Relaxed structures: amorphous SiO2/HfO2 with an oxide layer of 75% Ga and 25% Lu

Each slab has the added oxide between SiO2 below and HfO2 above. Learned potentials melted, quenched and relaxed it. DFT then relaxed only its middle, for up to 12 steps.

A slab (Ga6Hf24Lu2O108Si24), relaxed in r2SCAN:
164
Lattice="10.5 0 0 0 10.5 0 0 0 29" pbc="T T F"
O 4.413 2.258 5.468
O 3.94 5.146 5.519
O 2.058 3.404 5.657
O 4.41 7.723 5.773
O 2.868 0.084 5.929
O 1.858 6.798 5.928
O 5.436 10.142 5.86
Si 3.628 3.621 6.002
O 9.622 7.086 5.976
O 7.02 7.79 6.134
Si 4.308 0.776 6.217
O 0.536 1.276 6.166
Si 3.434 6.524 6.254
O 0.703 9.109 6.347
Si 5.616 8.594 6.424
O 10.113 3.799 6.498
Si 0.883 2.815 6.586
O 7.891 5.193 6.607
Si 0.564 7.515 6.604
Si 8.194 6.815 6.728
Si 1.424 10.497 6.666
O 8.135 2.381 7.319
Si 8.693 3.921 7.271
O 3.928 3.719 7.591
O 4.317 1.161 7.809
O 3.536 6.479 7.864
O 5.439 8.671 8.04
O 1.507 2.741 8.103
O 0.491 7.145 8.201
O 1.609 0.13 8.288
O 6.822 0.281 8.337
O 8.406 7.182 8.308
Si 4.563 2.6 8.546
Si 7.302 1.797 8.603
O 6.127 2.892 8.644
O 8.848 4.271 8.832
Si 1.221 1.483 9.09
Si 9.74 7.282 9.247
Si 6.03 9.64 9.191
Si 3.415 6.468 9.479
O 10.212 1.626 9.644
O 4.151 2.796 10.046
O 4.969 6.488 9.984
O 7.829 1.757 10.146
O 2.628 7.769 10.141
O 2.633 5.2 10.164
O 9.95 5.962 10.167
O 7.096 9.037 10.242
O 4.812 10.095 10.18
Si 8.803 4.85 10.298
O 9.749 8.441 10.342
O 2.022 1.573 10.507
O 7.34 5.433 10.553
Si 9.243 1.991 10.911
Si 5.991 6.054 11.152
Si 3.26 2.295 11.256
O 9.177 3.634 11.336
Si 2.348 5.018 11.786
Si 2.394 7.922 11.758
Si 7.092 8.8 11.835
Si 4.492 10.173 11.766
Si 9.796 8.034 11.959
O 4.045 1.167 12.099
O 6.391 7.371 12.05
O 9.553 1.167 12.229
O 3.037 3.573 12.21
O 5.318 5.015 12.161
O 0.898 4.819 12.348
O 0.895 8.327 12.267
O 3.441 9.066 12.268
O 2.865 6.489 12.398
O 9.276 6.651 12.517
O 8.545 9.052 12.488
O 5.974 9.863 12.552
Lu 9.754 4.817 13.514
Ga 9.26 1.109 14.044
Hf 5.369 5.075 14.1
O 7.551 4.776 14.23
O 7.364 1.285 14.317
Ga 6.067 0.035 14.474
O 4.317 0.511 14.591
O 9.402 2.878 14.585
O 5.528 3.207 14.781
O 6.156 6.699 14.988
Ga 7.58 3.028 15.12
O 3.726 5.627 15.103
O 9.716 6.386 15.217
O 9.671 10.379 15.332
Ga 7.883 6.15 15.54
Hf 4.125 2.118 15.667
O 2.482 3.191 15.724
Lu 4.39 7.72 15.755
O 6.153 9.314 15.802
O 2.149 8.312 15.862
Ga 0.572 7.314 16.045
O 7.476 3.84 16.761
Hf 2.814 4.67 16.97
O 1.251 5.956 17.178
O 4.738 1.094 17.297
O 4.584 3.623 17.347
O 7.498 6.374 17.317
Hf 9.567 10.239 17.272
O 7.835 0.983 17.384
Ga 2.25 9.469 17.411
O 1.094 0.434 17.491
O 4.465 6.303 17.48
O 0.05 8.34 17.541
O 4.151 9.045 17.509
Hf 6.175 10.026 17.778
Hf 6.145 4.809 17.859
O 8.069 9.042 17.956
O 2.411 3.28 18.507
O 9.824 3.093 18.688
Hf 8.095 2.208 18.948
Hf 0.986 1.927 18.977
Hf 4.416 2.158 18.996
Hf 0.931 6.961 18.978
Hf 7.777 7.372 19.016
O 2.287 8.483 19.003
Hf 4.177 7.551 19.059
O 5.988 8.512 19.141
O 6.323 3.315 19.193
O 9.642 0.658 19.378
O 6.056 0.776 19.46
O 2.792 0.931 19.523
O 2.685 6.008 19.483
O 6.21 6.028 19.511
O 9.568 6.373 19.464
O 0.905 1.976 21.113
O 4.407 1.973 21.111
O 7.907 1.973 21.111
O 0.906 7.226 21.12
O 4.405 7.224 21.115
O 7.911 7.223 21.118
O 0.908 4.7 21.313
O 4.407 4.699 21.311
O 7.91 4.698 21.311
O 0.908 9.948 21.31
O 4.409 9.948 21.308
O 7.912 9.947 21.31
Hf 2.659 0.563 21.596
Hf 6.161 0.561 21.595
Hf 9.659 0.563 21.597
Hf 2.658 5.814 21.604
Hf 6.159 5.812 21.602
Hf 9.658 5.814 21.605
Hf 0.907 3.226 22.699
Hf 4.407 3.224 22.697
Hf 7.908 3.224 22.697
Hf 0.908 8.479 22.703
Hf 4.409 8.477 22.699
Hf 7.91 8.476 22.701
O 2.66 1.932 23.067
O 6.158 1.932 23.065
O 9.655 1.931 23.07
O 2.657 4.372 23.127
O 6.158 4.372 23.125
O 9.658 4.372 23.127
O 2.664 7.183 23.075
O 6.156 7.184 23.07
O 9.656 7.181 23.079
O 2.658 9.625 23.123
O 6.16 9.625 23.122
O 9.661 9.623 23.126

A slab (Ga6Hf24Lu2O108Si24), relaxed in r2SCAN:
164
Lattice="10.5 0 0 0 10.5 0 0 0 29" pbc="T T F"
O 0.461 9.756 5.307
O 0.655 1.933 5.412
O 9.621 7.134 5.502
O 3.019 0.403 5.739
O 9.746 4.379 5.806
Si 1.363 0.512 5.916
Si 9.87 8.713 6
O 8.379 9.39 5.99
Si 10.28 2.947 6.397
Si 9.252 5.818 6.45
O 5.738 10.232 6.419
Si 4.124 10.233 6.797
O 8.962 2.128 6.935
O 7.651 5.815 6.855
O 4.944 6.432 6.933
O 3.642 8.702 6.858
Si 7.14 9.61 7.047
O 2.16 6.698 7.396
O 1.25 0.537 7.532
O 0.056 8.493 7.453
Si 6.43 6.566 7.648
Si 3.674 7.267 7.568
O 0.745 3.134 7.712
O 6.796 8.162 7.711
O 10.139 5.967 7.806
Si 0.728 7.141 8.049
O 7.773 0.113 8.161
O 4.055 0.388 8.29
Si 8.644 1.46 8.387
Si 0.999 1.764 8.569
O 10.063 1.308 9.194
O 6.143 5.999 9.169
O 3.961 7.389 9.163
O 7.834 2.384 9.474
O 2.201 1.691 9.626
O 0.942 7.432 9.62
Si 3.239 0.411 9.697
Si 4.946 6.545 10.111
O 2.424 9.546 10.053
O 4.405 5.166 10.776
Si 1.721 8.257 10.774
O 4.268 0.714 10.919
Si 7.838 3.009 10.971
O 6.675 4.102 11.034
O 5.416 7.612 11.222
O 9.268 3.702 11.37
O 2.658 7.172 11.574
Si 5.379 4.533 11.919
O 0.662 8.715 11.913
O 7.362 1.921 12.146
O 0.765 5.518 12.207
Si 3.775 0.602 12.467
Si 10.08 4.46 12.582
O 7.564 7.642 12.617
O 2.6 1.72 12.691
Si 2.234 6.049 12.684
Si 5.983 7.269 12.69
O 3.21 9.658 12.774
O 5.118 3.214 12.864
O 5.891 5.668 12.929
O 3.187 4.82 12.957
O 10.152 0.181 13.242
Si 6.227 2.078 13.289
O 9.018 5.452 13.331
Ga 0.809 1.526 13.448
Si 0.204 9.173 13.39
O 5.115 0.853 13.489
O 0.27 3.284 13.465
Si 8.506 6.94 13.718
O 5.195 7.929 13.917
O 9.723 7.991 13.989
O 2.365 6.888 14.149
Ga 3.18 8.625 14.241
Lu 2.993 3.25 14.329
O 6.87 2.359 14.743
O 1.259 9.143 14.663
O 1.744 1.558 15.026
O 7.57 6.794 15.049
O 4.059 9.099 15.733
O 8.789 4.076 15.788
O 1.826 4.505 15.764
O 4.338 2.79 15.892
Ga 2.721 6.112 15.921
O 4.566 5.818 15.982
Hf 5.734 7.811 16.012
Lu 4.961 0.575 16.109
Si 7.724 2.844 16.085
O 6.58 9.602 16.128
O 10.161 6.208 16.308
Hf 0.271 8.207 16.375
Ga 8.343 5.831 16.48
O 8.524 1.586 16.607
Ga 0.142 4.226 16.55
O 9.05 8.997 16.566
Ga 1.484 1.051 16.709
O 2.181 7.458 17.031
O 6.702 3.555 17.175
O 3.217 0.662 17.343
Hf 4.677 4.178 17.272
O 0.546 2.512 17.378
O 0.864 9.964 17.377
O 7.019 6.54 17.506
Hf 7.945 10.326 17.527
O 6.186 1.089 17.852
O 5.013 8.054 17.957
O 9.715 4.529 18.245
O 3.286 5.472 18.202
O 3.24 2.885 18.645
O 10.466 7.807 18.597
Hf 3.289 7.573 18.859
O 9.546 0.452 18.951
O 7.367 9.176 19.058
Hf 3.255 0.931 19.266
Hf 6.455 2.519 19.302
Hf 10.259 2.547 19.277
O 5.302 4.12 19.283
Hf 6.665 7.431 19.326
Hf 0.426 9.619 19.325
O 2.502 9.399 19.39
Hf 10.304 5.965 19.488
O 8.357 2.484 19.823
O 1.055 4.1 19.877
Hf 3.006 4.45 19.878
O 1.336 1.217 19.967
O 1.756 6.508 20.047
O 8.442 6.493 20.039
O 5.009 1.314 20.107
O 4.823 6.768 20.077
O 3.212 2.797 21.666
O 6.714 2.798 21.667
O 10.215 2.796 21.669
O 3.215 8.047 21.664
O 6.718 8.049 21.663
O 10.218 8.048 21.663
O 3.214 0.27 21.859
O 6.717 0.272 21.861
O 10.214 0.269 21.863
O 3.215 5.521 21.862
O 6.713 5.52 21.861
O 10.212 5.52 21.863
Hf 4.965 1.385 22.148
Hf 1.464 6.634 22.147
Hf 4.965 6.636 22.148
Hf 8.462 6.634 22.149
Hf 1.464 1.384 22.151
Hf 8.466 1.385 22.152
Hf 3.214 9.298 23.249
Hf 6.715 9.299 23.249
Hf 3.214 4.048 23.251
Hf 6.712 4.048 23.251
Hf 10.213 4.048 23.253
Hf 10.215 9.296 23.25
O 1.464 2.752 23.624
O 4.964 2.752 23.621
O 8.466 2.753 23.624
O 1.464 8.002 23.618
O 4.967 8.004 23.619
O 8.465 8.003 23.62
O 1.464 5.194 23.674
O 4.964 5.194 23.676
O 8.461 5.194 23.677
O 1.465 10.443 23.676
O 4.964 10.444 23.673
O 8.464 10.445 23.678

A slab (Ga6Hf24Lu2O108Si24), relaxed in r2SCAN:
164
Lattice="10.5 0 0 0 10.5 0 0 0 29" pbc="T T F"
O 3.448 8.718 5.262
O 0.634 7.739 5.417
O 6.03 9.548 5.392
O 8.596 8.468 5.75
O 4.009 0.845 5.858
O 7.993 0.663 6.023
Si 2.166 7.961 5.988
Si 4.506 9.771 5.973
O 9.42 3.087 6.142
O 9.349 5.873 6.233
O 2.666 6.396 6.214
Si 7.485 9.611 6.165
O 3.148 3.468 6.326
Si 9.773 7.464 6.306
O 10.472 0.589 6.408
Si 9.185 1.55 6.701
Si 3.411 1.947 6.921
Si 9.834 4.478 6.947
Si 2.521 4.906 6.922
O 0.948 4.583 7.096
O 1.863 9.152 7.102
Si 1.078 0.036 7.463
O 2.069 1.305 7.579
O 4.611 9.432 7.571
O 7.209 9.273 7.727
O 10.144 7.732 7.883
O 4.399 2.02 8.218
O 8.902 1.745 8.302
O 3.348 5.159 8.279
O 9.188 4.302 8.436
Si 5.838 8.989 8.525
O 0.243 10.16 8.803
O 5.655 7.423 8.914
Si 10.251 8.676 9.228
Si 8.991 2.981 9.319
Si 4.039 2.024 9.844
Si 3.492 4.92 9.856
O 1.054 7.933 9.874
O 5.857 9.727 9.969
O 7.642 3.401 10.101
O 3.192 3.377 10.187
O 5.054 5.143 10.151
O 8.994 8.863 10.221
O 3.019 0.825 10.303
Si 5.838 6.523 10.281
O 10.212 2.877 10.393
O 0.268 5.442 10.425
O 2.715 6.037 10.729
O 5.331 1.896 10.823
Si 1.227 6.669 10.831
O 7.253 5.963 10.879
Si 10.47 4.158 11.373
Si 7.617 4.443 11.36
O 5.199 7.512 11.408
Si 5.535 9.102 11.427
O 7.795 1.081 11.591
Ga 8.412 9.839 11.704
Si 2.878 0.228 11.801
Si 6.496 1.968 11.978
O 1.605 9.768 11.976
O 4.244 9.823 12.042
O 9.057 4.51 12.109
O 0.826 7.241 12.301
O 6.677 3.58 12.362
O 1.148 3.968 12.424
O 6.777 9.149 12.463
Si 0.652 8.784 12.83
O 9.679 9.373 12.927
O 2.998 1.26 13.034
O 5.996 1.493 13.483
Ga 4.437 0.666 13.993
O 4.684 6.043 14.012
Ga 1.386 4.145 14.157
Lu 5.749 7.78 14.288
O 1.236 8.548 14.373
O 4.35 9.474 14.684
O 1.784 5.913 14.835
O 0.2 3.089 15.056
O 2.858 3.678 15.122
O 7.231 6.93 15.342
Si 0.975 7.236 15.315
O 8.242 4.001 15.536
O 8.523 1.351 15.617
Lu 6.393 2.543 15.599
Hf 3.854 5.536 15.622
O 4.599 1.423 15.701
Si 9.324 2.798 15.769
O 10.013 6.84 15.82
Ga 8.398 5.841 16.008
O 2.028 0.444 16.165
Hf 3.057 9.262 16.233
O 5.173 4.149 16.251
O 4.464 7.508 16.257
Hf 2.877 2.163 16.443
O 1.678 7.813 16.682
Ga 9.315 0.51 17.171
O 9.934 9.347 17.319
O 9.61 2.549 17.377
O 6.671 2.662 17.817
O 9.01 5.681 17.816
O 1.549 2.891 17.894
O 3.745 5.644 17.859
O 6.443 9.027 17.955
Hf 10.363 7.554 18.062
O 3.581 9.34 18.137
O 3.977 2.262 18.183
O 1.012 5.774 18.213
O 6.299 5.867 18.174
Hf 5.071 7.605 18.267
Hf 5.14 4.072 18.365
Hf 10.444 4.102 18.47
O 8.643 0.582 18.887
O 8.854 7.681 19.413
Hf 7.591 2.257 19.524
Hf 2.576 5.844 19.535
Hf 7.726 5.86 19.546
Hf 7.522 9.368 19.51
Hf 2.541 2.416 19.594
O 8.892 3.943 19.712
O 1.146 7.842 19.747
Ga 2.521 9.205 19.728
O 3.702 7.497 19.801
O 1.834 0.504 19.91
O 3.706 4.149 19.886
O 6.398 4.044 20.038
O 6.464 0.599 20.114
O 1.147 4.003 20.101
O 6.413 7.565 20.081
O 2.367 2.332 21.697
O 7.617 2.322 21.698
O 2.369 5.821 21.692
O 7.619 5.824 21.695
O 2.369 9.324 21.697
O 7.62 9.318 21.698
O 5.092 2.322 21.891
O 10.34 2.327 21.889
O 5.094 5.822 21.888
O 10.343 5.824 21.885
O 5.093 9.321 21.889
O 10.345 9.327 21.891
Hf 0.957 0.577 22.181
Hf 6.208 0.571 22.182
Hf 0.96 4.076 22.179
Hf 6.209 4.073 22.181
Hf 0.96 7.573 22.176
Hf 6.212 7.571 22.181
Hf 3.623 2.323 23.28
Hf 8.874 2.324 23.281
Hf 3.624 5.821 23.277
Hf 8.877 5.822 23.279
Hf 3.625 9.32 23.279
Hf 8.875 9.322 23.28
O 2.333 7.573 23.648
O 2.331 0.579 23.651
O 4.771 0.57 23.704
O 7.58 0.573 23.651
O 10.021 0.575 23.706
O 2.332 4.079 23.654
O 4.774 4.072 23.705
O 7.583 4.076 23.651
O 10.024 4.074 23.704
O 4.773 7.571 23.705
O 7.584 7.573 23.655
O 10.025 7.572 23.701

A slab (Ga6Hf24Lu2O108Si24), relaxed in r2SCAN:
164
Lattice="10.5 0 0 0 10.5 0 0 0 29" pbc="T T F"
O 6.463 9.793 5.409
O 0.962 0.732 5.463
O 8.982 10.395 5.47
O 8.366 7.775 5.647
O 3.79 0.089 5.691
O 9.45 2.54 5.711
O 7.145 3.904 5.79
O 9.337 5.275 6.02
Si 7.912 9.303 5.988
Si 9.97 1.032 6.07
O 4.889 5.607 6.093
O 4.597 8.189 6.137
Si 5.062 9.721 6.247
Si 2.286 0.317 6.327
O 4.737 3.018 6.333
Si 8.681 3.822 6.358
Si 5.747 4.28 6.525
Si 9.066 6.73 6.702
Si 4.341 6.861 6.998
O 0.046 7.358 7.032
O 1.889 9.407 7.038
O 2.49 1.681 7.2
O 2.732 6.909 7.344
Si 3.699 2.698 7.523
Si 1.471 7.931 7.596
O 7.829 9.237 7.622
O 9.979 0.842 7.686
O 5.452 10.163 7.786
O 8.748 3.639 7.978
O 8.011 6.479 7.962
O 3.157 4.156 8.063
O 6.177 4.528 8.076
O 5.326 6.929 8.308
O 4.516 2.015 8.742
O 0.675 4.201 8.702
Si 6.609 5.971 8.682
Si 6.807 9.943 8.676
O 7.639 0.864 8.992
Si 9.247 0.762 9.104
Si 9.739 3.683 9.227
O 1.183 8.182 9.179
Si 2.163 4.1 9.365
O 9.812 2.139 9.911
O 9.712 9.958 9.904
O 2.404 2.585 10.045
O 6.458 9.352 10.106
Si 3.989 2.068 10.258
O 6.891 5.881 10.256
O 9.216 4.628 10.386
Si 0.615 9.158 10.355
O 2.327 5.143 10.576
O 1.575 10.339 10.794
O 4.175 0.711 11.038
O 4.77 3.282 11.014
Si 8.034 5.324 11.264
Ga 5.579 10.153 11.494
Lu 0.798 1.566 11.647
O 0.153 8.224 11.586
Ga 6.276 2.913 11.834
O 8.735 6.491 12.094
O 7.405 4.2 12.232
Si 1.97 4.878 12.176
O 6.674 1.232 12.354
O 1.442 3.392 12.405
O 0.808 5.922 12.618
Si 10.18 7.064 12.582
O 5.223 8.951 12.732
O 3.338 5.175 13.055
O 0.069 0.656 13.386
O 9.862 7.655 14.065
Ga 6.862 1.202 14.236
Ga 5.64 9.257 14.414
Si 3.295 5.461 14.647
O 7.503 10.025 14.629
O 5.124 0.696 14.655
Si 0.636 0.46 14.848
O 6.705 7.702 14.831
O 2.455 6.758 14.939
O 2.133 10.26 14.91
O 7.624 2.576 15.011
O 2.554 4.171 15.305
Hf 8.659 8.562 15.291
O 4.805 5.677 15.394
O 0.881 1.955 15.515
Ga 3.691 0.388 15.748
O 7.5 5.516 15.711
Si 6.225 6.467 15.734
O 10.207 9.892 15.758
O 4.449 9.038 15.89
Lu 2.233 8.361 16.077
Si 1.998 2.956 16.178
Ga 7.537 3.811 16.241
O 3.37 2.068 16.503
O 6 7.101 17.275
O 8.567 8.119 17.307
O 1.153 3.444 17.485
O 8.716 3.621 17.648
O 6.092 3.948 17.576
O 0.869 7.897 17.61
O 3.114 10.235 17.58
O 5.672 0.484 17.85
O 3.46 7.352 17.836
O 0.721 0.535 17.912
O 8.678 0.563 17.954
O 3.601 4.053 18.033
Hf 4.752 9.071 18.032
Hf 4.836 2.345 18.144
Hf 10.086 9.37 18.137
Hf 10.076 2.173 18.246
Hf 4.719 5.685 18.222
Hf 7.656 7.38 19.186
Hf 7.261 0.428 19.315
Hf 7.562 4.03 19.333
Hf 1.986 7.404 19.348
O 6.348 9.001 19.291
Hf 2.155 0.379 19.36
Hf 2.054 4.03 19.378
O 1.036 5.677 19.39
O 6.337 2.29 19.523
O 6.273 5.752 19.463
O 3.595 2.015 19.677
O 1.004 2.265 19.712
O 8.747 5.729 19.733
O 0.981 9.225 19.718
O 8.84 2.322 19.844
O 8.823 9.092 19.76
O 3.612 9.212 19.778
O 3.546 5.77 19.852
O 2.417 0.451 21.448
O 7.67 0.457 21.433
O 7.67 3.953 21.434
O 2.42 7.439 21.447
O 7.672 7.451 21.431
O 2.418 3.941 21.454
O 4.941 0.453 21.631
O 10.195 0.453 21.643
O 4.943 3.951 21.637
O 10.196 3.951 21.646
O 4.944 7.449 21.627
O 10.198 7.454 21.638
Hf 3.823 2.201 21.933
Hf 9.08 2.203 21.925
Hf 3.825 5.699 21.932
Hf 9.081 5.703 21.922
Hf 3.827 9.2 21.925
Hf 9.082 9.203 21.922
Hf 1.163 0.449 23.034
Hf 6.411 0.454 23.016
Hf 1.161 3.948 23.038
Hf 6.415 3.954 23.019
Hf 1.163 7.448 23.032
Hf 6.414 7.453 23.014
O 2.454 2.194 23.412
O 7.702 2.207 23.391
O 2.453 5.698 23.407
O 7.702 5.707 23.386
O 2.454 9.195 23.395
O 5.263 9.203 23.446
O 7.702 9.204 23.383
O 0.011 2.2 23.462
O 5.262 2.203 23.453
O 0.01 5.703 23.459
O 5.263 5.706 23.453
O 0.012 9.201 23.46

A slab (Ga6Hf24Lu2O108Si24), relaxed in r2SCAN:
164
Lattice="10.5 0 0 0 10.5 0 0 0 29" pbc="T T F"
O 3.967 4.629 5.344
O 3.258 1.998 5.579
O 1.226 3.705 5.635
O 4.621 7.228 5.677
Si 2.859 3.557 5.939
O 6.643 5.344 6.007
Si 5.016 5.669 6.091
O 6.356 9.007 6.341
O 9.648 1.973 6.407
O 9.304 4.615 6.387
O 8.404 7.239 6.445
O 3.869 9.921 6.396
Si 10.417 3.417 6.617
Si 4.815 8.59 6.611
O 8.76 9.915 6.568
Si 3.644 0.997 6.826
Si 8.084 5.656 6.772
Si 7.81 8.662 6.973
Si 8.967 0.831 7.356
O 5.014 1.647 7.414
O 2.965 3.715 7.55
O 4.716 5.544 7.669
O 7.546 1.38 7.914
O 2.458 1.23 7.968
O 0.539 3.223 8.136
O 4.599 8.04 8.14
O 2.336 6.853 8.324
O 8.011 5.58 8.4
Si 2.073 2.758 8.502
Si 6.07 1.26 8.561
Si 3.93 6.607 8.566
O 7.625 8.585 8.606
O 9.85 0.458 8.65
O 5.637 10.237 8.93
O 10.43 6.488 9.124
O 0.984 8.976 9.216
Si 1.238 7.396 9.416
Si 8.951 5.987 9.727
Si 6.581 9.222 9.706
O 5.892 2.282 9.755
Si 0.143 10.172 9.795
O 2.65 3.26 9.963
O 3.976 5.792 9.982
O 5.651 8.229 10.58
O 0.988 0.743 10.733
Si 3.559 4.391 10.746
O 9.063 4.692 10.732
O 7.178 10.361 10.681
O 8.306 7.064 10.806
O 9.772 9.33 10.824
O 1.703 7.244 10.99
Si 5.948 2.604 11.316
O 4.913 3.839 11.434
O 7.489 2.872 11.719
Ga 8.522 10.21 11.732
O 2.661 4.963 11.977
Si 8.501 4.059 12.134
Si 2.555 6.553 12.219
Si 5.366 8.068 12.171
Si 0.674 0.733 12.331
O 5.437 1.435 12.271
O 3.957 7.334 12.409
Si 8.175 7.266 12.448
O 9.544 0.893 12.645
O 6.567 7.144 12.7
O 9.761 3.577 13.02
O 8.387 8.866 13.01
O 5.42 9.455 12.993
O 1.339 2.002 13.103
O 7.661 5.018 13.131
O 9.599 6.705 13.074
O 0.976 9.841 13.128
Ga 0.456 8.092 13.306
Si 5.48 0.477 13.556
O 1.695 6.777 13.582
Si 0.326 2.915 14.017
O 4.144 0.761 14.411
O 6.858 0.736 14.465
Lu 9.335 10.066 14.56
Ga 7.111 5.299 14.863
O 10.141 1.717 15.035
O 0.91 4.039 15.001
O 7.482 7.053 15.148
O 10.376 8.274 15.081
Lu 10.342 5.989 15.163
O 5.677 4.535 15.692
O 8.636 4.787 15.934
Ga 6.768 8.344 16.1
O 5.318 9.378 16.134
Hf 4.033 0.306 16.306
O 8.101 9.84 16.281
O 1.949 0.259 16.445
Ga 6.937 0.924 16.372
Ga 0.586 1.484 16.541
O 5.32 1.812 16.751
Hf 5.168 3.833 17.377
O 7.734 2.408 17.465
O 0.244 5.491 17.518
O 2.884 7.972 17.629
O 10.209 0.321 17.739
O 3.15 2.75 17.682
O 0.173 2.885 17.75
Hf 8.8 4.192 17.801
O 7.33 7.845 17.821
O 10.42 8.318 18.022
O 3.734 5.209 18.085
Hf 1.665 9.454 18.136
Hf 1.819 4.278 18.201
O 6.823 0.082 18.292
O 6.702 4.863 18.335
Hf 8.634 9.462 18.328
O 3.708 10.468 18.394
Hf 3.386 6.949 19.212
O 8.896 5.596 19.306
Hf 0.018 6.797 19.32
Hf 3.35 1.597 19.368
Hf 10.403 1.564 19.446
Hf 7.151 1.656 19.37
Hf 7.073 6.661 19.359
O 1.575 0.445 19.576
O 1.728 5.669 19.623
O 5.254 2.549 19.657
O 8.789 0.365 19.828
O 1.701 2.977 19.844
O 8.787 2.953 19.794
O 5.248 7.528 19.76
O 8.684 8.061 19.905
O 1.758 8.198 19.886
O 3.492 1.674 21.511
O 6.989 1.676 21.509
O 10.488 1.674 21.506
O 3.492 6.925 21.509
O 6.985 6.925 21.511
O 10.49 6.924 21.506
O 3.493 4.202 21.702
O 6.987 4.202 21.703
O 10.492 4.199 21.701
O 3.493 9.451 21.702
O 6.988 9.453 21.701
O 10.49 9.451 21.701
Hf 1.742 3.086 21.989
Hf 5.24 3.084 21.993
Hf 8.739 3.086 21.99
Hf 1.74 8.337 21.988
Hf 5.24 8.334 21.991
Hf 8.739 8.337 21.99
Hf 3.493 0.42 23.093
Hf 6.991 0.422 23.093
Hf 10.491 0.424 23.09
Hf 3.492 5.671 23.093
Hf 6.989 5.67 23.095
Hf 10.492 5.671 23.09
O 1.736 1.717 23.463
O 5.244 1.715 23.469
O 8.742 1.716 23.465
O 1.743 4.523 23.516
O 5.239 4.521 23.524
O 8.74 4.521 23.517
O 1.738 6.965 23.459
O 5.24 6.964 23.467
O 8.742 6.962 23.46
O 1.743 9.775 23.514
O 5.241 9.772 23.52
O 8.739 9.773 23.516

A slab (Ga6Hf24Lu2O108Si24), relaxed in r2SCAN:
164
Lattice="10.5 0 0 0 10.5 0 0 0 29" pbc="T T F"
O 2.502 4.258 5.205
O 5.231 5.897 5.428
O 10.445 3.09 5.624
Si 3.899 4.96 5.855
O 7.493 2.953 6.049
O 7.966 6.501 6.084
Si 1.437 3.488 6.218
O 4.702 3.563 6.183
Si 9.06 3.06 6.564
Si 6.396 6.218 6.571
O 0.376 6.528 6.597
O 3.147 6.063 6.828
O 2.119 2.193 6.883
Si 6.14 3.351 6.932
Si 9.309 6.097 6.967
O 9.16 4.525 7.209
O 5.918 7.503 7.427
O 6.425 4.864 7.509
Si 1.668 5.991 7.518
O 9.197 1.808 7.598
O 1.319 4.409 7.578
O 5.834 2.175 8.001
O 3.481 0.656 8.247
O 5.696 10.062 8.166
Si 2.323 1.757 8.435
O 9.209 6.753 8.415
Si 6.169 8.598 8.587
Si 5.029 0.92 8.666
O 7.749 8.847 8.778
O 0.892 1.212 8.957
O 1.892 6.64 8.997
Si 9.854 1.72 9.08
O 3.084 2.927 9.375
Si 9.003 8.025 9.37
O 10.325 8.989 9.616
O 10.087 3.219 9.677
O 5.15 8.141 9.765
O 8.933 0.897 10.096
O 4.981 1.319 10.245
Si 4.25 2.761 10.508
O 8.285 4.748 10.587
Si 1.865 6.39 10.587
O 5.524 3.779 10.784
Si 9.865 4.282 10.85
O 0.722 5.236 10.854
O 6.16 6.206 11.007
O 3.46 6.308 11
Si 4.87 7.178 11.036
O 9.076 7.521 10.955
Si 10.431 8.451 11.184
Si 6.808 4.777 11.267
O 1.32 7.677 11.405
Ga 7.998 0.632 11.604
O 7.082 9.609 11.666
O 3.528 2.77 11.954
O 7.11 2.078 12.273
O 9.83 3.642 12.345
O 4.977 8.069 12.371
O 10.243 9.424 12.442
O 1.277 1.006 12.891
O 6.992 4.452 12.863
Si 6.144 9.107 12.896
O 9.132 1.042 13.244
Ga 2.142 2.519 13.186
Lu 5.326 2.933 13.28
Si 0.017 0.189 13.428
O 5.327 10.432 13.42
Hf 8.389 2.992 13.508
O 1.711 4.111 13.987
O 7.073 8.334 13.981
O 9.404 6.042 14.24
O 4.439 4.624 14.377
O 3.599 2.087 14.469
Ga 0.606 5.545 14.696
Ga 8.487 7.522 14.689
Ga 4.299 0.283 14.847
O 6.693 2.595 14.938
O 1.581 7.039 14.895
O 0.148 10.184 14.963
O 4.379 7.265 15.306
Si 4.944 5.783 15.387
O 2.849 9.878 15.491
O 8.943 2.878 15.648
O 6.594 5.828 15.556
O 1.37 2.131 15.835
Hf 2.897 3.617 15.785
Hf 2.682 7.995 16.088
O 8.968 8.587 16.115
O 5.396 0.581 16.198
Si 7.444 2.576 16.362
O 1.023 4.695 16.38
Si 10.167 9.592 16.403
Ga 0.04 3.098 16.584
O 4.229 5.059 16.737
Si 7.249 5.491 17.005
O 8.834 5.661 17.027
Lu 2.045 0.641 17.227
O 0.878 8.777 17.226
O 6.984 3.889 17.31
O 3.393 2.467 17.394
O 10.23 0.41 17.46
O 7.436 1.58 17.651
Hf 5.78 0.156 18.032
O 3.219 7.31 17.983
O 6.843 8.994 17.951
O 6.39 6.207 18.147
O 3.745 10.098 18.103
O 10.123 3.166 18.346
Hf 9.82 5.263 18.725
Hf 4.265 5.616 18.734
O 0.796 6.458 19.183
O 1.743 1.517 19.346
O 5.361 1.744 19.337
O 2.74 4.442 19.337
O 8.809 7.144 19.343
Hf 3.449 2.599 19.44
Hf 7.052 2.949 19.43
Hf 0.04 8.265 19.375
Hf 10.145 1.199 19.453
Hf 6.858 7.816 19.453
Hf 3.602 8.651 19.462
O 5.324 4.235 19.849
O 9.26 9.823 19.839
O 8.45 4.506 19.905
O 4.943 7.076 19.9
O 1.727 9.334 19.926
O 5.387 9.556 19.965
O 8.471 1.799 20.093
O 0.014 3.12 21.549
O 7.013 3.122 21.549
O 3.511 3.12 21.55
O 0.015 8.37 21.552
O 3.513 8.37 21.553
O 7.016 8.371 21.552
O 0.018 0.396 21.745
O 3.517 0.396 21.746
O 7.018 0.397 21.743
O 0.02 5.647 21.746
O 3.518 5.646 21.746
O 7.019 5.649 21.744
Hf 1.768 4.532 22.036
Hf 5.268 4.533 22.033
Hf 8.768 4.534 22.034
Hf 1.767 9.782 22.037
Hf 5.267 9.784 22.035
Hf 8.767 9.783 22.036
Hf 0.018 1.869 23.134
Hf 3.518 1.869 23.134
Hf 7.019 1.87 23.132
Hf 0.02 7.118 23.136
Hf 3.52 7.117 23.136
Hf 7.02 7.118 23.135
O 1.764 3.162 23.509
O 5.265 3.163 23.505
O 8.765 3.163 23.505
O 1.765 8.412 23.511
O 5.266 8.413 23.507
O 8.768 8.413 23.509
O 1.769 0.721 23.56
O 5.27 0.722 23.559
O 8.768 0.721 23.559
O 1.771 5.97 23.561
O 5.271 5.971 23.559
O 8.769 5.972 23.559
